Relaxed point defects in Tl4MnRu3O14 (R-3m)

Each is one defect in a periodic cell, named by the atoms that it adds and removes. Nearby atoms may have rearranged, and its site needn't be the most stable one. Unless it was free, the lattice is the bulk crystal's, which may come from another functional.

One O vacancy (Mn4O55Ru12Tl16, net moment 11.9 μB), relaxed in r2SCAN:
87
Lattice="-7.1942 -4.1536 5.8276 0 8.3071 5.8276 -7.1942 4.1536 -5.8276" pbc="T T T"
Tl -10.772 2.088 -2.895
Tl -3.616 2.088 -2.895
Tl -7.194 8.285 -2.895
O -8.622 3.329 -2.457
O -5.767 3.329 -2.457
O -7.194 5.802 -2.457
O -7.194 1.532 -1.095
O -9.465 5.465 -1.095
O -4.923 5.465 -1.095
O -10.785 2.08 -0.651
O -3.603 2.08 -0.651
O -7.194 8.3 -0.651
Tl -10.791 0.015 -0.001
Tl -3.597 0.015 -0.001
Tl -12.576 3.108 -0.001
Tl -1.812 3.108 -0.001
Tl -8.865 3.189 0.045
Tl -5.523 3.189 0.045
Tl -7.194 6.083 0.045
Tl -8.98 9.338 -0.001
Tl -5.409 9.338 -0.001
O -12.986 0.81 1.017
O -1.402 0.81 1.017
O -7.194 10.841 1.017
O -8.57 0.774 1.058
O -5.818 0.774 1.058
O -10.809 4.652 1.058
O -3.579 4.652 1.058
O -9.433 7.035 1.058
O -4.955 7.035 1.058
O -10.792 0.376 2.421
O -3.596 0.376 2.421
O -12.264 2.926 2.421
O -2.124 2.926 2.421
O -8.666 9.158 2.421
O -5.722 9.158 2.421
O -9.42 2.868 2.472
O -4.968 2.868 2.472
O -7.194 6.724 2.472
Tl -7.194 4.154 2.807
Ru -12.583 1.042 2.909
Ru -8.991 1.027 2.912
Ru -5.397 1.027 2.912
Ru -1.805 1.042 2.909
Ru -10.8 4.161 2.912
Ru -3.588 4.161 2.912
Ru -9.003 7.273 2.912
Ru -5.385 7.273 2.912
Ru -7.194 10.376 2.909
O -8.657 -0.857 3.403
O -5.731 -0.857 3.403
O -7.194 1.615 3.394
O -12.265 5.392 3.403
O -9.393 5.423 3.394
O -4.996 5.423 3.394
O -2.124 5.392 3.403
O -10.802 7.926 3.403
O -3.587 7.926 3.403
O -7.194 -2.545 4.794
O -9.381 1.261 4.808
O -5.007 1.261 4.808
O -10.793 3.706 4.808
O -3.595 3.706 4.808
O -12.995 7.503 4.794
O -8.606 7.494 4.808
O -5.783 7.494 4.808
O -1.393 7.503 4.794
O -7.194 4.154 5.165
Mn -10.772 2.088 5.832
Tl -7.194 2.079 5.819
Mn -3.617 2.088 5.832
Tl -8.991 5.191 5.819
Tl -5.397 5.191 5.819
Mn -7.194 8.285 5.832
O -7.194 -0.008 6.485
O -10.798 6.234 6.485
O -3.59 6.234 6.485
O -9.386 2.888 6.851
O -5.002 2.888 6.851
O -7.194 6.685 6.851
O -7.194 2.487 8.251
O -8.637 4.987 8.251
O -5.751 4.987 8.251
Ru -8.989 3.117 8.743
Ru -5.399 3.117 8.743
Ru -7.194 6.226 8.743
Mn -7.194 4.154 11.647
